Relaxed structures from a DFT study of the As vacancy at the As core of the 30° Shockley partial in GaAs (F-43m)

They can include metastable forms and reference structures, such as a clean host or a free molecule. Learned potentials proposed many of the starting structures, and made any amorphous part.

The defect in the dipole's cell (As287Ga288, charge +1), relaxed in r2SCAN:
575
Lattice="21.4436 -19.6645 0.9696 20.3312 19.6645 -0.8532 0 0 16.0337" pbc="T T T"
As 12.493 9.383 -0.364
Ga 28.731 10.271 -0.296
As 17.178 6.114 -0.189
As 24.152 6.134 -0.155
Ga 19.5 6.931 -0.158
Ga 26.459 6.958 -0.209
As 19.487 9.389 -0.169
As 26.436 9.416 -0.213
Ga 14.824 10.197 -0.238
Ga 21.805 10.209 -0.165
As 14.856 12.663 -0.208
Ga 24.133 13.492 -0.159
Ga 24.214 3.677 -0.1
As 21.819 12.666 -0.127
Ga 17.186 13.478 -0.137
As 24.172 15.943 -0.078
Ga 22.017 0.399 0.041
As 17.255 15.938 -0.045
Ga 19.586 16.773 -0.02
As 12.794 -0.477 0.082
Ga 26.866 -2.861 0.237
Ga 12.971 -2.903 0.292
As 29.3 -6.947 0.402
Ga 10.707 -6.132 0.413
As 10.683 -3.695 0.388
As 31.646 -3.594 0.395
Ga 31.627 -6.079 0.495
As 8.408 -6.953 0.593
Ga 6.148 -2.885 0.704
Ga 34 -2.816 0.861
As 6.129 -0.436 1.033
Ga 3.89 0.44 0.988
As 41.224 -0.426 1.111
Ga 38.933 0.408 1.171
As 4.216 2.88 1.22
As 34.163 -0.372 1.29
Ga 6.592 3.648 1.308
As 6.644 6.116 1.378
Ga 34.487 3.752 1.506
As 34.526 6.195 1.536
Ga 8.993 6.898 1.552
Ga 11.33 10.236 1.614
As 9.37 -0.53 1.701
As 11.41 2.776 1.702
As 32.189 2.995 1.678
As 13.679 6.111 1.719
Ga 29.908 7.019 1.669
As 29.89 9.461 1.686
Ga 13.715 3.648 1.8
Ga 27.678 3.688 1.849
As 27.622 6.147 1.787
Ga 16.004 6.93 1.801
Ga 22.984 6.938 1.848
As 15.998 9.391 1.78
As 22.961 9.393 1.838
Ga 18.322 10.205 1.832
Ga 25.271 10.215 1.801
As 25.27 12.665 1.833
As 18.412 2.849 1.9
As 25.38 2.86 1.908
Ga 20.727 3.664 1.914
As 20.67 6.12 1.856
As 18.344 12.666 1.87
Ga 20.665 13.486 1.886
As 23.216 -0.419 2.042
As 30.045 -0.411 1.954
Ga 18.524 0.397 2.042
Ga 25.519 0.404 2.007
As 20.722 15.944 1.977
Ga 23.042 16.778 1.955
As 16.213 -0.421 2.064
Ga 11.583 0.324 2.057
As 18.729 -16.792 2.214
Ga 21.041 -15.959 2.18
As 21.046 -3.685 2.181
Ga 16.397 -2.868 2.2
Ga 23.359 -2.872 2.187
As 21.11 -13.504 2.257
Ga 16.5 -12.667 2.312
Ga 23.431 -12.686 2.268
As 16.506 -10.218 2.329
As 23.456 -10.229 2.292
Ga 18.816 -9.406 2.289
Ga 25.784 -9.421 2.336
As 18.795 -6.953 2.265
As 25.775 -6.962 2.306
Ga 14.155 -6.147 2.338
Ga 21.107 -6.139 2.253
As 14.112 -3.704 2.295
As 28.058 -3.684 2.283
Ga 30.378 -2.826 2.321
Ga 11.864 -9.378 2.438
As 11.837 -6.923 2.439
Ga 28.101 -6.143 2.378
Ga 9.525 -2.84 2.394
Ga 32.17 0.654 2.384
As 30.454 -10.282 2.481
As 32.796 -6.948 2.534
Ga 7.242 -6.171 2.618
As 7.26 -3.737 2.68
Ga 35.136 -6.161 2.754
As 35.193 -3.699 2.846
Ga 37.546 -2.897 2.936
As 2.822 -0.421 3.004
Ga 7.546 0.408 2.958
Ga 0.541 0.42 3.052
As 37.788 -0.441 3.157
Ga 35.503 0.365 3.258
As 7.777 2.844 3.328
As 35.614 2.855 3.463
Ga 10.159 3.583 3.617
As 10.164 6.067 3.601
Ga 33.374 7.012 3.551
As 12.496 9.398 3.649
Ga 31.083 3.856 3.69
As 31.048 6.271 3.677
Ga 12.491 6.922 3.698
Ga 28.736 10.238 3.716
As 14.916 2.842 3.841
As 28.84 2.865 3.842
As 17.182 6.118 3.822
Ga 26.461 6.954 3.798
As 19.487 9.39 3.84
As 26.431 9.406 3.794
Ga 14.826 10.212 3.773
Ga 21.804 10.208 3.846
As 14.85 12.678 3.804
As 21.907 2.852 3.928
Ga 17.237 3.661 3.89
Ga 24.212 3.67 3.906
As 24.154 6.126 3.85
Ga 19.503 6.932 3.854
As 21.817 12.667 3.883
Ga 17.181 13.483 3.877
Ga 24.131 13.488 3.854
As 24.177 15.947 3.939
As 19.743 -0.419 4.038
Ga 22.043 0.399 4.03
Ga 28.916 0.381 3.978
As 17.24 15.942 3.976
Ga 19.568 16.772 3.994
As 26.629 -0.422 4.054
Ga 15.024 0.392 4.062
As 22.18 -16.783 4.183
Ga 17.576 -15.965 4.231
Ga 24.511 -15.951 4.197
As 17.578 -3.69 4.198
As 24.538 -3.693 4.215
Ga 19.878 -2.871 4.173
As 12.704 -0.439 4.154
As 17.642 -13.507 4.3
As 24.587 -13.497 4.277
Ga 19.953 -12.685 4.267
Ga 26.926 -12.697 4.34
As 19.972 -10.228 4.29
Ga 15.351 -9.411 4.343
Ga 22.289 -9.413 4.291
As 15.329 -6.966 4.323
As 22.274 -6.957 4.267
Ga 17.632 -6.142 4.267
Ga 24.596 -6.149 4.294
Ga 12.926 -2.879 4.283
Ga 26.856 -2.869 4.251
As 13.04 -10.212 4.412
As 26.958 -10.232 4.354
As 29.305 -6.944 4.408
As 31.664 -3.59 4.4
Ga 29.294 -9.421 4.459
Ga 10.67 -6.108 4.463
Ga 31.635 -6.076 4.5
As 10.616 -3.641 4.457
As 8.388 -6.983 4.602
Ga 6.164 -2.902 4.728
Ga 34.042 -2.851 4.856
As 6.348 -0.438 4.923
Ga 32.253 0.651 4.869
Ga 4.055 0.426 4.985
As 41.15 -0.426 5.148
Ga 38.862 0.412 5.216
As 4.237 2.883 5.223
As 34.377 -0.435 5.287
Ga 6.587 3.697 5.301
As 6.643 6.151 5.39
Ga 34.506 3.76 5.481
As 34.531 6.201 5.537
As 32.224 2.978 5.641
Ga 8.991 6.925 5.566
Ga 11.332 10.248 5.626
As 11.376 2.779 5.717
As 13.673 6.105 5.733
Ga 29.901 7.012 5.71
As 29.89 9.448 5.711
Ga 13.713 3.638 5.811
Ga 27.668 3.686 5.829
As 27.614 6.143 5.797
Ga 16.002 6.927 5.81
As 15.996 9.389 5.788
As 22.959 9.389 5.847
Ga 18.321 10.202 5.841
Ga 25.269 10.202 5.811
As 25.26 12.652 5.848
As 30.241 -0.354 5.95
As 18.431 2.852 5.91
As 25.37 2.856 5.918
Ga 20.741 3.667 5.923
As 20.676 6.121 5.864
Ga 22.988 6.934 5.855
As 18.344 12.662 5.877
Ga 20.663 13.483 5.895
As 16.295 -0.426 6.033
Ga 18.585 0.4 6.026
Ga 25.479 0.4 6.042
As 20.719 15.942 5.981
Ga 23.033 16.78 5.959
As 23.186 -0.424 6.063
As 18.712 -16.789 6.227
Ga 21.028 -15.955 6.193
As 21.048 -3.688 6.191
Ga 16.412 -2.877 6.19
Ga 23.358 -2.876 6.198
Ga 11.62 0.368 6.235
As 21.104 -13.5 6.268
Ga 16.506 -12.67 6.316
Ga 23.426 -12.677 6.279
As 16.509 -10.223 6.338
As 23.456 -10.221 6.301
Ga 18.818 -9.408 6.298
Ga 25.786 -9.412 6.347
As 18.795 -6.955 6.274
As 25.783 -6.951 6.315
Ga 14.165 -6.165 6.329
Ga 21.107 -6.143 6.263
As 14.123 -3.717 6.254
As 28.081 -3.664 6.288
Ga 30.406 -2.79 6.32
Ga 11.878 -9.435 6.429
As 11.865 -6.997 6.409
Ga 28.114 -6.129 6.385
As 30.455 -10.263 6.494
As 32.795 -6.938 6.547
Ga 7.234 -6.205 6.632
Ga 9.531 -3 6.591
As 7.23 -3.768 6.72
Ga 35.134 -6.155 6.776
As 35.181 -3.693 6.883
Ga 37.53 -2.882 6.96
As 2.853 -0.417 6.956
Ga 0.57 0.422 7.021
Ga 7.336 0.434 7.012
As 9.511 -0.613 7.249
As 37.707 -0.42 7.218
Ga 35.408 0.443 7.347
As 7.754 2.854 7.316
As 35.594 2.904 7.484
Ga 10.154 3.59 7.647
As 10.155 6.072 7.61
Ga 33.372 6.997 7.564
Ga 31.084 3.734 7.679
As 31.067 6.186 7.681
Ga 12.488 6.923 7.71
As 12.496 9.399 7.657
Ga 28.725 10.232 7.728
As 14.941 2.843 7.845
As 28.811 2.886 7.842
As 17.19 6.127 7.829
Ga 26.454 6.942 7.811
As 19.488 9.393 7.85
As 26.427 9.393 7.805
Ga 14.829 10.207 7.783
As 14.859 12.671 7.812
Ga 28.998 0.44 7.914
As 21.907 2.851 7.943
Ga 17.251 3.673 7.894
Ga 24.213 3.671 7.918
As 24.147 6.124 7.863
Ga 19.509 6.937 7.862
Ga 21.804 10.206 7.856
As 21.81 12.663 7.894
Ga 17.19 13.483 7.884
Ga 24.121 13.479 7.867
As 24.146 15.935 7.948
As 26.696 -0.411 8.031
Ga 15.211 0.402 8.045
As 17.258 15.942 7.977
Ga 19.589 16.775 8.006
As 12.969 -0.469 8.118
As 19.726 -0.419 8.066
Ga 22.025 0.396 8.054
As 22.184 -16.782 8.184
Ga 24.513 -15.95 8.196
As 17.578 -3.693 8.201
As 24.545 -3.686 8.223
Ga 19.877 -2.872 8.181
Ga 17.575 -15.959 8.25
As 17.639 -13.502 8.314
As 24.587 -13.496 8.282
Ga 19.952 -12.683 8.28
As 19.974 -10.226 8.301
Ga 15.345 -9.421 8.349
Ga 22.291 -9.41 8.303
As 15.326 -6.974 8.328
As 22.278 -6.954 8.277
Ga 17.629 -6.146 8.276
Ga 24.601 -6.144 8.303
Ga 12.999 -2.929 8.273
Ga 26.866 -2.862 8.253
Ga 26.922 -12.688 8.354
As 13.032 -10.222 8.434
As 26.955 -10.226 8.368
As 29.301 -6.942 8.421
As 31.647 -3.591 8.413
Ga 29.292 -9.418 8.475
Ga 10.739 -6.302 8.464
Ga 31.629 -6.075 8.514
As 10.764 -3.896 8.452
As 8.398 -7 8.61
Ga 6.114 -2.904 8.749
Ga 34.001 -2.814 8.88
As 6.146 -0.434 8.947
Ga 3.911 0.444 9.014
As 41.226 -0.425 9.146
Ga 38.935 0.409 9.198
As 4.217 2.887 9.232
As 34.164 -0.37 9.308
Ga 6.579 3.686 9.303
As 6.638 6.141 9.401
Ga 34.487 3.752 9.525
As 34.524 6.195 9.557
Ga 8.99 6.909 9.586
Ga 11.331 10.239 9.638
As 11.42 2.789 9.711
As 32.188 2.995 9.697
As 13.684 6.117 9.738
Ga 29.907 7.009 9.692
As 29.892 9.449 9.713
As 9.6 -0.633 9.776
Ga 13.732 3.656 9.811
As 27.62 6.142 9.809
Ga 16.009 6.935 9.819
As 16.001 9.395 9.8
Ga 25.273 10.211 9.819
As 18.422 2.851 9.925
As 25.379 2.858 9.928
Ga 20.734 3.668 9.935
Ga 27.677 3.684 9.869
As 20.674 6.123 9.876
Ga 22.987 6.939 9.868
As 22.963 9.393 9.857
Ga 18.325 10.209 9.852
As 18.347 12.669 9.892
As 25.274 12.663 9.852
Ga 20.669 13.488 9.911
As 30.043 -0.411 9.972
Ga 25.517 0.402 10.026
As 20.729 15.947 10.002
Ga 23.051 16.778 9.987
As 16.286 -0.428 10.1
As 23.214 -0.42 10.063
Ga 11.793 0.369 10.067
Ga 18.575 0.4 10.07
As 18.727 -16.79 10.234
Ga 21.039 -15.957 10.202
As 21.047 -3.685 10.201
Ga 16.432 -2.88 10.204
Ga 23.36 -2.873 10.206
As 21.108 -13.502 10.278
Ga 16.499 -12.669 10.331
Ga 23.43 -12.684 10.29
As 23.454 -10.228 10.313
Ga 18.815 -9.406 10.307
As 18.795 -6.954 10.284
As 25.773 -6.96 10.328
Ga 14.174 -6.178 10.341
Ga 21.107 -6.14 10.271
As 14.156 -3.735 10.267
As 28.056 -3.683 10.302
Ga 30.376 -2.825 10.339
As 16.505 -10.22 10.35
Ga 25.782 -9.419 10.363
Ga 28.1 -6.141 10.398
Ga 9.592 -3.023 10.398
Ga 32.168 0.654 10.402
As 30.454 -10.274 10.507
Ga 11.882 -9.437 10.471
As 11.875 -7.001 10.485
As 32.796 -6.945 10.554
Ga 7.248 -6.185 10.633
As 7.272 -3.745 10.696
Ga 35.136 -6.16 10.775
Ga 7.535 0.411 10.811
As 35.193 -3.699 10.865
Ga 37.546 -2.896 10.956
As 2.862 -0.422 11.033
Ga 0.569 0.418 11.082
As 37.786 -0.441 11.179
Ga 35.501 0.366 11.278
As 7.799 2.825 11.287
As 35.613 2.856 11.483
As 10.164 6.031 11.618
Ga 33.378 7.004 11.581
Ga 10.181 3.531 11.675
Ga 31.083 3.854 11.71
As 31.049 6.269 11.7
Ga 12.483 6.901 11.722
As 12.493 9.383 11.668
Ga 28.74 10.254 11.739
As 17.18 6.115 11.839
Ga 26.464 6.962 11.818
As 26.438 9.417 11.814
Ga 14.821 10.203 11.793
As 14.848 12.671 11.823
As 14.908 2.829 11.857
As 21.911 2.855 11.949
As 28.84 2.864 11.861
Ga 17.231 3.659 11.911
Ga 24.215 3.675 11.926
As 24.158 6.132 11.87
Ga 19.502 6.934 11.874
As 19.491 9.392 11.859
Ga 21.81 10.214 11.867
As 21.832 12.673 11.903
Ga 17.179 13.479 11.897
Ga 24.15 13.499 11.879
Ga 28.914 0.381 11.997
As 17.239 15.939 11.995
As 24.215 15.957 11.96
Ga 19.568 16.77 12.014
As 19.753 -0.417 12.078
As 26.627 -0.422 12.073
Ga 15.067 0.386 12.078
Ga 22.05 0.401 12.058
As 22.187 -16.783 12.202
Ga 24.518 -15.956 12.214
As 17.58 -3.69 12.223
As 24.535 -3.692 12.236
Ga 12.973 -2.912 12.23
Ga 19.879 -2.871 12.195
As 12.771 -0.473 12.156
Ga 17.574 -15.963 12.252
As 17.64 -13.505 12.321
As 24.589 -13.502 12.298
Ga 19.951 -12.683 12.287
As 19.969 -10.226 12.311
Ga 22.287 -9.411 12.311
As 15.332 -6.962 12.348
As 22.271 -6.955 12.287
Ga 17.635 -6.142 12.288
Ga 24.593 -6.147 12.315
Ga 26.854 -2.869 12.271
Ga 26.928 -12.705 12.373
As 26.958 -10.238 12.381
Ga 15.352 -9.408 12.365
As 29.303 -6.943 12.428
As 31.662 -3.591 12.418
As 13.047 -10.224 12.456
Ga 29.292 -9.42 12.483
Ga 10.695 -6.13 12.477
Ga 31.633 -6.077 12.52
As 10.68 -3.672 12.463
As 8.402 -6.96 12.624
Ga 6.215 -2.901 12.775
Ga 34.04 -2.852 12.873
As 6.502 -0.444 12.92
Ga 32.25 0.649 12.887
Ga 4.139 0.412 13.007
As 41.154 -0.428 13.162
Ga 38.865 0.413 13.233
As 4.256 2.87 13.237
As 34.374 -0.437 13.304
Ga 6.617 3.631 13.306
As 6.659 6.103 13.408
Ga 34.507 3.758 13.503
As 34.533 6.199 13.565
Ga 8.999 6.904 13.58
Ga 11.33 10.239 13.642
As 11.289 2.516 13.728
As 32.225 2.976 13.66
As 13.635 6.023 13.746
Ga 29.903 7.023 13.728
As 29.893 9.462 13.731
Ga 13.621 3.518 13.824
Ga 27.67 3.691 13.847
As 27.618 6.15 13.816
Ga 15.969 6.885 13.826
As 15.982 9.358 13.804
Ga 25.301 10.258 13.828
As 18.427 2.854 13.929
As 25.373 2.859 13.936
Ga 20.74 3.674 13.941
As 20.684 6.131 13.882
Ga 22.999 6.956 13.872
As 22.986 9.418 13.864
Ga 18.31 10.187 13.858
As 18.341 12.651 13.893
As 25.333 12.727 13.865
Ga 20.663 13.478 13.911
As 30.24 -0.355 13.967
As 20.726 15.938 13.995
Ga 23.046 16.774 13.974
As 16.273 -0.428 14.075
As 23.189 -0.421 14.089
Ga 11.275 -0.112 14.141
Ga 18.567 0.402 14.058
Ga 25.481 0.403 14.063
As 18.715 -16.789 14.245
Ga 21.032 -15.956 14.211
As 21.042 -3.686 14.216
Ga 16.395 -2.88 14.211
Ga 23.354 -2.874 14.219
As 21.104 -13.501 14.285
Ga 16.504 -12.664 14.338
Ga 23.426 -12.679 14.297
As 23.456 -10.222 14.319
Ga 18.816 -9.403 14.319
As 18.792 -6.951 14.299
As 25.782 -6.953 14.333
Ga 14.165 -6.137 14.348
Ga 21.103 -6.14 14.284
As 14.103 -3.694 14.281
As 28.079 -3.664 14.306
Ga 30.405 -2.79 14.338
As 16.507 -10.215 14.363
Ga 25.785 -9.414 14.368
As 11.864 -6.964 14.449
Ga 28.111 -6.129 14.404
As 30.454 -10.279 14.51
Ga 11.876 -9.407 14.461
Ga 9.775 -2.429 14.462
As 32.792 -6.946 14.563
Ga 7.32 -6.052 14.653
As 7.451 -3.563 14.735
Ga 35.13 -6.159 14.792
As 35.177 -3.697 14.899
Ga 37.526 -2.885 14.975
As 2.875 -0.423 14.952
Ga 0.586 0.421 15.023
As 37.704 -0.423 15.23
Ga 7.312 0.407 15.15
As 7.806 2.805 15.348
Ga 35.406 0.441 15.362
As 35.597 2.9 15.502
Ga 10.206 3.541 15.644
As 10.161 6.034 15.614
Ga 33.37 7.009 15.585
Ga 31.085 3.737 15.696
As 31.069 6.191 15.696
Ga 12.484 6.903 15.716
Ga 29 0.441 15.931
As 14.905 2.825 15.86
As 28.813 2.888 15.858
Ga 17.224 3.658 15.906
As 26.699 -0.41 16.049
Ga 15.067 0.381 16.041
As 21.907 2.854 15.958
As 19.714 -0.416 16.091
As 22.195 -16.784 16.198
Ga 24.526 -15.956 16.212
As 17.557 -3.684 16.231
As 24.546 -3.686 16.24
Ga 19.862 -2.869 16.203
Ga 17.576 -15.959 16.266
As 17.641 -13.502 16.331
As 24.592 -13.502 16.295
Ga 19.952 -12.682 16.296
As 19.974 -10.226 16.318
Ga 22.291 -9.41 16.319
As 22.278 -6.954 16.294
Ga 17.62 -6.137 16.299
Ga 24.6 -6.143 16.32
Ga 26.933 -12.711 16.365
As 26.959 -10.243 16.381
Ga 15.34 -9.401 16.372
As 15.313 -6.952 16.356
As 13.028 -10.204 16.459
Ga 29.292 -9.425 16.486
